Relaxed structures: Im-3m Nb(110) on P21/c NdCuS2(001)

12 cells of Nb(110) on 2 of NdCuS2(001), with [001] along [100]; the film is strained by +2.6% and −1.4% in the plane and −1.2% along its normal. The learned potential PET-MAD placed the film on the substrate, for up to three pairs of terminations. DFT then relaxed up to 6 Å on each side of the interface, with the rest of the substrate held and the rest of the film rigid, and the same atoms of each slab alone.

The interface (Cu28Nb60Nd28S56), relaxed in r2SCAN+rVV10:
172
Lattice="6.4957 0 0 0 14.3439 0 0 0 48" pbc="T T F"
S 2.603 5.082 6.612
S 2.603 12.254 6.612
Nd 1.931 0.262 7.954
Nd 1.931 7.434 7.954
Cu 0.973 4.679 8.167
S 5.816 6.425 8.233
Cu 0.973 11.851 8.167
S 5.816 13.597 8.233
S 0.255 2.599 8.396
S 0.255 9.771 8.396
Nd 4.302 4.093 8.6
Nd 4.302 11.265 8.6
Cu 5.624 1.136 9.738
Cu 5.624 8.308 9.738
S 3.401 1.67 9.897
S 3.401 8.842 9.897
S 2.242 5.561 10.059
S 2.242 12.733 10.059
Cu 6.484 6.016 10.45
Cu 6.484 13.188 10.45
Nd 1.384 3.182 11.384
Nd 1.384 10.354 11.384
S 5.274 4.408 11.613
S 5.274 11.58 11.613
S 6.37 0.827 11.96
S 6.37 7.999 11.96
Nd 3.775 6.823 12.11
Nd 3.775 13.995 12.11
Cu 5.134 2.463 13.089
Cu 5.134 9.635 13.089
S 2.91 1.969 13.478
S 1.79 5.203 13.492
S 2.91 9.141 13.478
S 1.79 12.375 13.492
Cu 6.061 4.709 13.881
Cu 6.061 11.881 13.881
Nd 0.92 0.37 14.822
Nd 0.92 7.542 14.822
S 4.816 6.346 14.998
S 4.816 13.518 14.998
S 5.91 2.76 15.353
S 5.91 9.932 15.353
Nd 3.309 3.956 15.529
Nd 3.309 11.128 15.529
Cu 4.664 1.123 16.469
Cu 4.664 8.295 16.469
S 2.44 1.617 16.858
S 1.32 5.555 16.873
S 2.44 8.789 16.858
S 1.32 12.727 16.873
Cu 5.591 6.049 17.262
Cu 5.591 13.221 17.262
Nd 0.45 3.216 18.202
Nd 0.45 10.388 18.202
S 4.346 4.412 18.378
S 4.346 11.584 18.378
S 5.44 0.826 18.734
S 5.44 7.998 18.734
Nd 2.839 6.802 18.91
Nd 2.839 13.974 18.91
Cu 4.194 2.463 19.85
Cu 4.194 9.635 19.85
S 1.97 1.969 20.239
S 1.97 9.141 20.239
S 0.85 5.203 20.254
S 0.85 12.375 20.254
Cu 5.121 4.709 20.642
Cu 5.121 11.881 20.642
Nd 6.476 0.37 21.583
Nd 6.476 7.542 21.583
S 3.876 6.346 21.759
S 3.876 13.518 21.759
S 4.97 2.76 22.114
S 4.97 9.932 22.114
Nd 2.369 3.956 22.29
Nd 2.369 11.128 22.29
Cu 3.724 1.123 23.23
Cu 3.724 8.295 23.23
S 1.5 1.617 23.619
S 0.38 5.555 23.634
S 1.5 8.789 23.619
S 0.38 12.727 23.634
Cu 4.651 6.049 24.023
Cu 4.651 13.221 24.023
S 3.391 4.396 24.996
Nd 6.077 10.399 25.008
S 3.41 11.573 25.019
Nd 5.996 3.283 25.125
S 4.539 0.835 25.433
S 4.564 7.985 25.556
Nd 1.894 14.003 25.62
Nd 1.931 6.687 25.719
Cu 3.054 9.61 26.064
Cu 3.407 2.548 26.719
Cu 4.314 12.114 26.984
S 1.186 1.919 27.115
S 1.127 9.117 27.12
S 6.479 12.415 27.122
S 6.479 5.257 27.301
Nd 5.373 0.708 28.229
Cu 4.677 4.027 28.154
S 3.043 13.399 28.205
S 3.226 5.97 28.347
Nd 5.413 7.61 28.395
Nd 1.647 3.793 29.079
Nd 1.559 11.19 29.129
S 5.451 2.855 30.21
S 3.94 9.989 30.218
Cu 2.35 6.6 30.289
S 0.683 8.556 30.331
Cu 3.511 13.838 30.279
S 0.284 13.486 30.48
Nb 3.714 2.094 32.032
Nb 0.541 2.154 32.148
Nb 5.502 4.507 32.089
Nb 2.277 9.274 32.1
Nb 5.494 9.279 32.06
Nb 0.604 6.83 32.206
Nb 3.675 11.687 32.158
Nb 2.214 4.487 32.316
Nb 0.496 11.63 32.304
Nb 1.993 14.094 32.264
Nb 5.183 14.078 32.265
Nb 3.951 6.885 32.354
Nb 5.379 2.133 34.422
Nb 2.134 2.112 34.495
Nb 0.575 4.487 34.475
Nb 3.827 4.508 34.466
Nb 2.222 6.892 34.491
Nb 5.474 6.887 34.509
Nb 0.58 9.267 34.486
Nb 3.827 9.287 34.477
Nb 2.126 11.66 34.49
Nb 5.364 11.672 34.473
Nb 0.453 14.07 34.519
Nb 3.7 14.085 34.524
Nb 0.534 2.115 36.776
Nb 3.782 2.115 36.776
Nb 2.158 4.506 36.776
Nb 5.406 4.506 36.776
Nb 0.534 6.897 36.776
Nb 3.782 6.897 36.776
Nb 2.158 9.287 36.776
Nb 5.406 9.287 36.776
Nb 0.534 11.678 36.776
Nb 3.782 11.678 36.776
Nb 2.158 14.069 36.776
Nb 5.406 14.069 36.776
Nb 2.156 2.118 39.096
Nb 5.403 2.118 39.096
Nb 0.532 4.508 39.096
Nb 3.78 4.508 39.096
Nb 2.156 6.899 39.096
Nb 5.403 6.899 39.096
Nb 0.532 9.29 39.096
Nb 3.78 9.29 39.096
Nb 2.156 11.68 39.096
Nb 5.403 11.68 39.096
Nb 0.532 14.071 39.096
Nb 3.78 14.071 39.096
Nb 0.525 2.116 41.3
Nb 3.773 2.116 41.3
Nb 2.149 4.507 41.3
Nb 5.397 4.507 41.3
Nb 0.525 6.898 41.3
Nb 3.773 6.898 41.3
Nb 2.149 9.288 41.3
Nb 5.397 9.288 41.3
Nb 0.525 11.679 41.3
Nb 3.773 11.679 41.3
Nb 2.149 14.07 41.3
Nb 5.397 14.07 41.3

The strained slab of Im-3m Nb(110) alone (Nb60), relaxed in r2SCAN+rVV10:
60
Lattice="6.4957 0 0 0 14.3439 0 0 0 22.4" pbc="T T F"
Nb 0.523 2.111 6.693
Nb 3.771 2.111 6.694
Nb 2.146 4.507 6.693
Nb 5.394 4.505 6.692
Nb 0.523 6.892 6.693
Nb 3.771 6.893 6.693
Nb 2.149 9.288 6.693
Nb 5.395 9.286 6.693
Nb 0.525 11.676 6.693
Nb 3.772 11.67 6.694
Nb 2.147 14.07 6.694
Nb 5.396 14.069 6.694
Nb 2.153 2.113 8.882
Nb 5.401 2.112 8.882
Nb 0.529 4.504 8.882
Nb 3.776 4.504 8.881
Nb 2.153 6.894 8.882
Nb 5.401 6.893 8.882
Nb 0.529 9.285 8.881
Nb 3.777 9.284 8.882
Nb 2.154 11.675 8.881
Nb 5.402 11.674 8.881
Nb 0.53 14.067 8.882
Nb 3.777 14.066 8.881
Nb 0.537 2.113 11.201
Nb 3.785 2.113 11.201
Nb 2.161 4.503 11.201
Nb 5.409 4.503 11.201
Nb 0.537 6.894 11.201
Nb 3.785 6.894 11.201
Nb 2.161 9.285 11.201
Nb 5.409 9.285 11.201
Nb 0.537 11.675 11.201
Nb 3.785 11.675 11.201
Nb 2.161 14.066 11.201
Nb 5.409 14.066 11.201
Nb 2.158 2.115 13.521
Nb 5.406 2.115 13.521
Nb 0.534 4.506 13.521
Nb 3.782 4.506 13.521
Nb 2.158 6.896 13.521
Nb 5.406 6.896 13.521
Nb 0.534 9.287 13.521
Nb 3.782 9.287 13.521
Nb 2.158 11.678 13.521
Nb 5.406 11.678 13.521
Nb 0.534 14.068 13.521
Nb 3.782 14.068 13.521
Nb 0.527 2.114 15.725
Nb 3.775 2.114 15.725
Nb 2.151 4.505 15.725
Nb 5.399 4.505 15.725
Nb 0.527 6.895 15.725
Nb 3.775 6.895 15.725
Nb 2.151 9.286 15.725
Nb 5.399 9.286 15.725
Nb 0.527 11.677 15.725
Nb 3.775 11.677 15.725
Nb 2.151 14.067 15.725
Nb 5.399 14.067 15.725
